Relaxed crystal structures

Hf2NbFe (P4/nmm), relaxed in r2SCAN:
{"group": "P4/nmm", "origin": 2, "cell": {"a": 3.151, "c": 14.726}, "sites": [["Hf", "2c", 0.25, 0.25, 0.078], ["Hf", "2c", 0.25, 0.25, 0.7738], ["Nb", "2c", 0.25, 0.25, 0.5627], ["Fe", "2c", 0.25, 0.25, 0.3413]]}

Hf2NbFe (R-3m), relaxed in r2SCAN:
{"group": "R-3m", "cell": {"a": 8.552, "c": 21.065}, "sites": [["Nb", "3a", 0, 0, 0], ["Nb", "9d", 0.5, 0, 0.5], ["Nb", "6c", 0, 0, 0.206], ["Fe", "18h", 0.1131, -0.1131, 0.0953], ["Hf", "18h", -0.2036, 0.2036, 0.021], ["Hf", "18h", 0.2071, -0.2071, 0.229]]}

Hf2NbFe (Cmcm), relaxed in r2SCAN:
{"group": "Cmcm", "cell": {"a": 3.111, "b": 10.651, "c": 8.829}, "sites": [["Nb", "4c", 0, 0.4197, 0.25], ["Hf", "8f", 0, 0.1326, 0.056], ["Fe", "4c", 0, 0.7419, 0.25]]}

Hf2NbFe (P3m1), relaxed in r2SCAN:
{"group": "P3m1", "cell": {"a": 4.939, "c": 65.586}, "sites": [["Fe", "3d", 0.4977, -0.4977, 0], ["Fe", "3d", 0.8331, -0.8331, 0.0621], ["Fe", "3d", 0.1676, -0.1676, 0.1243], ["Fe", "3d", 0.8332, -0.8332, 0.1864], ["Fe", "3d", 0.5, -0.5, 0.2489], ["Fe", "1c", "2/3", "1/3", 0.0311], ["Fe", "1a", 0, 0, 0.093], ["Fe", "1a", 0, 0, 0.1555], ["Fe", "1c", "2/3", "1/3", 0.2175], ["Hf", "1a", 0, 0, 0.0238], ["Hf", "1b", "1/3", "2/3", 0.0389], ["Hf", "1b", "1/3", "2/3", 0.0855], ["Hf", "1c", "2/3", "1/3", 0.1011], ["Hf", "1c", "2/3", "1/3", 0.1475], ["Hf", "1b", "1/3", "2/3", 0.1631], ["Hf", "1b", "1/3", "2/3", 0.2097], ["Hf", "1a", 0, 0, 0.2247], ["Hf", "1a", 0, 0, 0.2695], ["Hf", "1a", 0, 0, 0.9788], ["Hf", "1b", "1/3", "2/3", 0.2884], ["Hf", "1c", "2/3", "1/3", 0.2886], ["Hf", "1a", 0, 0, 0.3144], ["Hf", "1b", "1/3", "2/3", 0.3371], ["Hf", "1c", "2/3", "1/3", 0.3371], ["Hf", "1a", 0, 0, 0.361], ["Hf", "1b", "1/3", "2/3", 0.3845], ["Hf", "1c", "2/3", "1/3", 0.3845], ["Hf", "1a", 0, 0, 0.4082], ["Hf", "1b", "1/3", "2/3", 0.4318], ["Hf", "1c", "2/3", "1/3", 0.4318], ["Hf", "1a", 0, 0, 0.4554], ["Hf", "1b", "1/3", "2/3", 0.479], ["Hf", "1c", "2/3", "1/3", 0.479], ["Hf", "1a", 0, 0, 0.5026], ["Hf", "1b", "1/3", "2/3", 0.5262], ["Hf", "1c", "2/3", "1/3", 0.5263], ["Hf", "1a", 0, 0, 0.5499], ["Hf", "1b", "1/3", "2/3", 0.5733], ["Hf", "1c", "2/3", "1/3", 0.5736], ["Hf", "1a", 0, 0, 0.5971], ["Hf", "1b", "1/3", "2/3", 0.6202], ["Hf", "1c", "2/3", "1/3", 0.6213], ["Hf", "1a", 0, 0, 0.6443], ["Hf", "1b", "1/3", "2/3", 0.6665], ["Hf", "1c", "2/3", "1/3", 0.6699], ["Hf", "1a", 0, 0, 0.6911], ["Hf", "1b", "1/3", "2/3", 0.712], ["Nb", "1c", "2/3", "1/3", 0.7205], ["Nb", "1c", "2/3", "1/3", 0.763], ["Nb", "1c", "2/3", "1/3", 0.8038], ["Nb", "1c", "2/3", "1/3", 0.8443], ["Nb", "1c", "2/3", "1/3", 0.8852], ["Nb", "1c", "2/3", "1/3", 0.9249], ["Nb", "1c", "2/3", "1/3", 0.9648], ["Nb", "1a", 0, 0, 0.736], ["Nb", "1a", 0, 0, 0.7773], ["Nb", "1a", 0, 0, 0.8173], ["Nb", "1a", 0, 0, 0.858], ["Nb", "1a", 0, 0, 0.8985], ["Nb", "1a", 0, 0, 0.9375], ["Nb", "1b", "1/3", "2/3", 0.7524], ["Nb", "1b", "1/3", "2/3", 0.7914], ["Nb", "1b", "1/3", "2/3", 0.832], ["Nb", "1b", "1/3", "2/3", 0.8724], ["Nb", "1b", "1/3", "2/3", 0.9126], ["Nb", "1b", "1/3", "2/3", 0.9572]]}

Hf2NbFe (R-3m), relaxed in r2SCAN:
{"group": "R-3m", "cell": {"a": 8.663, "c": 20.487}, "sites": [["Fe", "3a", 0, 0, 0], ["Fe", "9d", 0.5, 0, 0.5], ["Fe", "6c", 0, 0, 0.2089], ["Nb", "18h", 0.1088, -0.1088, 0.0995], ["Hf", "18h", -0.2065, 0.2065, 0.0245], ["Hf", "18h", 0.2053, -0.2053, 0.2287]]}

Hf2NbFe (Amm2), relaxed in r2SCAN:
{"group": "Amm2", "cell": {"a": 22.596, "b": 8.492, "c": 14.634}, "sites": [["Fe", "2a", 0, 0, 0.889], ["Nb", "4d", 0, 0.1757, 0.0577], ["Nb", "2a", 0, 0, 0.5461], ["Hf", "4d", 0, 0.3152, 0.2345], ["Fe", "2a", 0, 0, 0.3554], ["Hf", "4c", 0.0713, 0, 0.2068], ["Hf", "8f", 0.0771, 0.3098, 0.9002], ["Nb", "4c", 0.0969, 0, -0.0008], ["Hf", "4c", 0.116, 0, 0.7972], ["Hf", "8f", 0.1167, 0.3092, 0.1053], ["Fe", "4c", 0.1855, 0, 0.1149], ["Fe", "8f", 0.1861, 0.1653, 0.9476], ["Hf", "4c", 0.1954, 0, 0.4664], ["Hf", "8f", 0.1923, 0.3102, 0.7719], ["Fe", "4c", 0.2108, 0, 0.6704], ["Nb", "4c", 0.249, 0, 0.8363], ["Nb", "8f", 0.2491, 0.2492, 0.0865], ["Fe", "4c", 0.2883, 0, 0.0028], ["Hf", "4c", 0.3032, 0, 0.2067], ["Hf", "8f", 0.3048, 0.3088, 0.8998], ["Fe", "4c", 0.3119, 0, 0.558], ["Fe", "8f", 0.312, 0.1674, 0.7261], ["Hf", "4c", 0.3824, 0, 0.877], ["Hf", "8f", 0.3815, 0.3093, 0.5667], ["Nb", "4c", 0.4001, 0, 0.6702], ["Hf", "4c", 0.422, 0, 0.4652], ["Hf", "8f", 0.4248, 0.3089, 0.7725], ["Nb", "2b", 0.5, 0, 0.7879], ["Nb", "4e", 0.5, 0.1769, 0.6091], ["Nb", "2b", 0.5, 0, 0.1248], ["Nb", "4e", 0.5, 0.3192, 0.4431], ["Fe", "2b", 0.5, 0, 0.3421]]}

Hf3NbFe2 (Fd-3m), relaxed in r2SCAN:
{"group": "Fd-3m", "origin": 2, "cell": {"a": 11.961}, "sites": [["Hf", "48f", 0.4334, 0.125, 0.125], ["Nb", "16c", 0, 0, 0], ["Fe", "32e", 0.2084, 0.2084, 0.2084]]}

Hf2NbFe (P-3m1), relaxed in r2SCAN:
{"group": "P-3m1", "cell": {"a": 4.949, "c": 65.339}, "sites": [["Fe", "3e", 0.5, 0, 0], ["Fe", "6i", 0.8341, -0.8341, 0.0623], ["Fe", "6i", 0.5, -0.5, 0.125], ["Fe", "2d", "1/3", "2/3", -0.031], ["Fe", "2d", "1/3", "2/3", -0.0937], ["Hf", "2c", 0, 0, 0.0234], ["Hf", "2d", "1/3", "2/3", 0.039], ["Hf", "2d", "1/3", "2/3", 0.0857], ["Hf", "2c", 0, 0, 0.1005], ["Hf", "2c", 0, 0, 0.1455], ["Hf", "2d", "1/3", "2/3", 0.1645], ["Hf", "2d", "1/3", "2/3", -0.1647], ["Hf", "2c", 0, 0, 0.1906], ["Hf", "2d", "1/3", "2/3", 0.2133], ["Hf", "2d", "1/3", "2/3", -0.2134], ["Hf", "2c", 0, 0, 0.2374], ["Hf", "2d", "1/3", "2/3", 0.2606], ["Hf", "2d", "1/3", "2/3", -0.2612], ["Hf", "2c", 0, 0, 0.2846], ["Hf", "2d", "1/3", "2/3", 0.3074], ["Hf", "2d", "1/3", "2/3", -0.3093], ["Hf", "2c", 0, 0, 0.3319], ["Hf", "2d", "1/3", "2/3", 0.3532], ["Hf", "2d", "1/3", "2/3", -0.3607], ["Nb", "2c", 0, 0, 0.3773], ["Nb", "2d", "1/3", "2/3", 0.3936], ["Nb", "2d", "1/3", "2/3", -0.4058], ["Nb", "2c", 0, 0, 0.4189], ["Nb", "2d", "1/3", "2/3", 0.4325], ["Nb", "2d", "1/3", "2/3", -0.4458], ["Nb", "2c", 0, 0, 0.459], ["Nb", "2d", "1/3", "2/3", 0.4733], ["Nb", "2d", "1/3", "2/3", -0.4866], ["Nb", "1b", 0, 0, 0.5]]}

Hf2NbFe (P4/nmm), relaxed in r2SCAN:
{"group": "P4/nmm", "origin": 2, "cell": {"a": 3.252, "c": 13.541}, "sites": [["Hf", "2c", 0.25, 0.25, 0.0801], ["Fe", "2c", 0.25, 0.25, 0.8116], ["Hf", "2c", 0.25, 0.25, 0.3052], ["Nb", "2c", 0.25, 0.25, 0.5563]]}

Hf2NbFe (Imm2), relaxed in r2SCAN:
{"group": "Imm2", "cell": {"a": 8.624, "b": 8.533, "c": 12.073}, "sites": [["Nb", "4c", 0.1687, 0, 0.082], ["Fe", "4d", 0, 0.1716, 0.9136], ["Nb", "4c", 0.2491, 0, 0.8695], ["Nb", "4d", 0, 0.2652, 0.1286], ["Fe", "4c", 0.3302, 0, 0.6687], ["Fe", "4d", 0, 0.3366, 0.3369], ["Hf", "2a", 0, 0, 0.3068], ["Hf", "2a", 0, 0, 0.6923], ["Hf", "8e", 0.3112, 0.311, 0.0006], ["Hf", "2b", 0, 0.5, 0.9426], ["Hf", "2b", 0, 0.5, 0.5559], ["Hf", "8e", 0.31, 0.192, 0.2516]]}

Hf2NbFe (P-3m1), no spin, relaxed in r2SCAN:
{"group": "P-3m1", "cell": {"a": 4.887, "c": 64.941}, "sites": [["Fe", "3e", 0.5, 0, 0], ["Fe", "6i", 0.8347, -0.8347, 0.06], ["Fe", "6i", 0.4949, -0.4949, 0.1205], ["Fe", "2d", "1/3", "2/3", -0.0304], ["Fe", "2d", "1/3", "2/3", -0.0914], ["Hf", "2c", 0, 0, 0.0224], ["Hf", "2d", "1/3", "2/3", 0.0371], ["Hf", "2d", "1/3", "2/3", 0.0823], ["Hf", "2c", 0, 0, 0.0962], ["Hf", "2c", 0, 0, 0.14], ["Hf", "2d", "1/3", "2/3", 0.16], ["Hf", "2d", "1/3", "2/3", -0.1599], ["Hf", "2c", 0, 0, 0.1858], ["Hf", "2d", "1/3", "2/3", 0.2088], ["Hf", "2d", "1/3", "2/3", -0.2089], ["Hf", "2c", 0, 0, 0.2332], ["Hf", "2d", "1/3", "2/3", 0.2566], ["Hf", "2d", "1/3", "2/3", -0.2572], ["Hf", "2c", 0, 0, 0.2809], ["Hf", "2d", "1/3", "2/3", 0.304], ["Hf", "2d", "1/3", "2/3", -0.3059], ["Hf", "2c", 0, 0, 0.3287], ["Hf", "2d", "1/3", "2/3", 0.3504], ["Hf", "2d", "1/3", "2/3", -0.3576], ["Nb", "2c", 0, 0, 0.375], ["Nb", "2d", "1/3", "2/3", 0.3915], ["Nb", "2d", "1/3", "2/3", -0.4037], ["Nb", "2c", 0, 0, 0.4174], ["Nb", "2d", "1/3", "2/3", 0.4312], ["Nb", "2d", "1/3", "2/3", -0.4448], ["Nb", "2c", 0, 0, 0.4584], ["Nb", "2d", "1/3", "2/3", 0.4728], ["Nb", "2d", "1/3", "2/3", -0.4862], ["Nb", "1b", 0, 0, 0.5]]}

Hf2NbFe (P4/nmm), relaxed in r2SCAN:
{"group": "P4/nmm", "origin": 2, "cell": {"a": 3.199, "c": 83.813}, "sites": [["Hf", "2c", 0.25, 0.25, 0.0131], ["Hf", "2c", 0.25, 0.25, 0.066], ["Hf", "2c", 0.25, 0.25, 0.1186], ["Hf", "2c", 0.25, 0.25, 0.6349], ["Hf", "2c", 0.25, 0.25, 0.6716], ["Hf", "2c", 0.25, 0.25, 0.7084], ["Hf", "2c", 0.25, 0.25, 0.7453], ["Hf", "2c", 0.25, 0.25, 0.7821], ["Hf", "2c", 0.25, 0.25, 0.8189], ["Hf", "2c", 0.25, 0.25, 0.8556], ["Hf", "2c", 0.25, 0.25, 0.9077], ["Hf", "2c", 0.25, 0.25, 0.9604], ["Nb", "2c", 0.25, 0.25, 0.3884], ["Nb", "2c", 0.25, 0.25, 0.4284], ["Nb", "2c", 0.25, 0.25, 0.4694], ["Nb", "2c", 0.25, 0.25, 0.5103], ["Nb", "2c", 0.25, 0.25, 0.5508], ["Nb", "2c", 0.25, 0.25, 0.5917], ["Fe", "2c", 0.25, 0.25, 0.1623], ["Fe", "2c", 0.25, 0.25, 0.1994], ["Fe", "2c", 0.25, 0.25, 0.2363], ["Fe", "2c", 0.25, 0.25, 0.2732], ["Fe", "2c", 0.25, 0.25, 0.3101], ["Fe", "2c", 0.25, 0.25, 0.3471]]}
